Relaxed surfaces of Y5Se2S5 (C2/m)

Miller indices refer to the conventional cell with roughly a = 12.9 Å, b = 3.8 Å, c = 11.6 Å, beta = 104.8°. A slab's termination, or an adsorbate's site, needn't be the most stable one. Unless it was free, the lattice is the bulk crystal's, which may come from another functional.

A (001) slab (5 S, 2 Se and 5 Y atoms), relaxed in RPBE with the first 4 atoms held:
12
Lattice="3.9007 0 0 -1.9504 6.5852 0 0 0 25.1127" pbc="T T F"
S 0 4.441 10.899
S 0 1.164 12.511
Y 1.95 3.114 12.699
Se 0 4.608 14.366
S 1.95 4.88 7.713
Y 0 3.26 8.505
S 1.95 1.433 9.147
Y 1.95 6.301 10.024
Y 1.95 6.578 15.091
Se 1.95 1.808 16.022
Y 0 3.666 16.952
S 1.95 5.317 17.595

A (001) slab (5 S, 2 Se and 5 Y atoms), relaxed in RPBE with the first 7 atoms held:
12
Lattice="3.9007 0 0 -1.9504 6.5852 0 0 0 25.1127" pbc="T T F"
S 1.95 4.88 6.463
Y 0 3.26 7.255
S 1.95 1.433 7.897
Y 1.95 6.301 8.774
S 0 4.441 9.649
S 0 1.164 11.261
Y 1.95 3.114 11.449
Se 0 4.718 12.951
Y 0 0.048 13.785
Se 1.95 1.908 14.633
Y 0 3.759 15.554
S 1.95 5.386 16.26

A (001) slab (5 S, 2 Se and 5 Y atoms), relaxed in RPBE with the first 7 atoms held:
12
Lattice="3.9007 0 0 -1.9504 6.5852 0 0 0 25.1127" pbc="T T F"
S 1.95 5.317 6.268
Y 0 3.666 6.911
Se 1.95 1.808 7.841
Y 1.95 6.578 8.772
Se 0 4.608 9.497
Y 1.95 3.114 11.164
S 0 1.164 11.352
S 0 4.478 12.841
Y 1.95 6.32 13.776
S 1.95 1.463 14.638
Y 0 3.287 15.254
S 1.95 4.895 16.073

A (001) slab with N added as an adsorbate (1 N, 10 S, 4 Se and 10 Y atoms), relaxed in RPBE with the first 14 atoms held:
25
Lattice="1.9504 6.5852 0 -7.8015 0 0 0 0 25.1127" pbc="T T F"
S -5.851 5.317 6.268
S -1.95 5.317 6.268
Y -3.901 3.666 6.911
Y 0 3.666 6.911
Se -5.851 1.808 7.841
Se -1.95 1.808 7.841
Y -5.851 6.578 8.772
Y -1.95 6.578 8.772
Se -3.901 4.608 9.497
Se 0 4.608 9.497
Y -5.851 3.114 11.164
Y -1.95 3.114 11.164
S -3.901 1.164 11.352
S 0 1.164 11.352
S -3.923 4.491 12.839
S 0.02 4.488 12.845
Y -5.831 6.347 13.813
Y -1.966 6.209 13.882
S -1.958 1.471 14.5
S -5.847 1.489 14.655
Y -3.795 3.387 15.392
Y -0.116 3.393 15.401
N -1.957 4.804 15.521
S -5.855 4.942 16.081
S -1.961 4.155 17.161

A (001) slab (10 S, 4 Se and 10 Y atoms), relaxed in RPBE with the first 14 atoms held:
24
Lattice="1.9504 6.5852 0 -7.8015 0 0 0 0 25.1127" pbc="T T F"
S -5.851 4.88 6.463
S -1.95 4.88 6.463
Y -3.901 3.26 7.255
Y 0 3.26 7.255
S -5.851 1.433 7.897
S -1.95 1.433 7.897
Y -5.851 6.301 8.774
Y -1.95 6.301 8.774
S -3.901 4.441 9.649
S 0 4.441 9.649
S -3.901 1.164 11.261
S 0 1.164 11.261
Y -5.851 3.114 11.449
Y -1.95 3.114 11.449
Se -3.901 4.722 12.946
Se -0.001 4.722 12.946
Y -3.901 0.046 13.786
Y 0 0.048 13.786
Se -5.851 1.913 14.624
Se -1.951 1.908 14.636
Y -3.9 3.763 15.55
Y 0 3.761 15.549
S -5.852 5.385 16.263
S -1.951 5.384 16.264
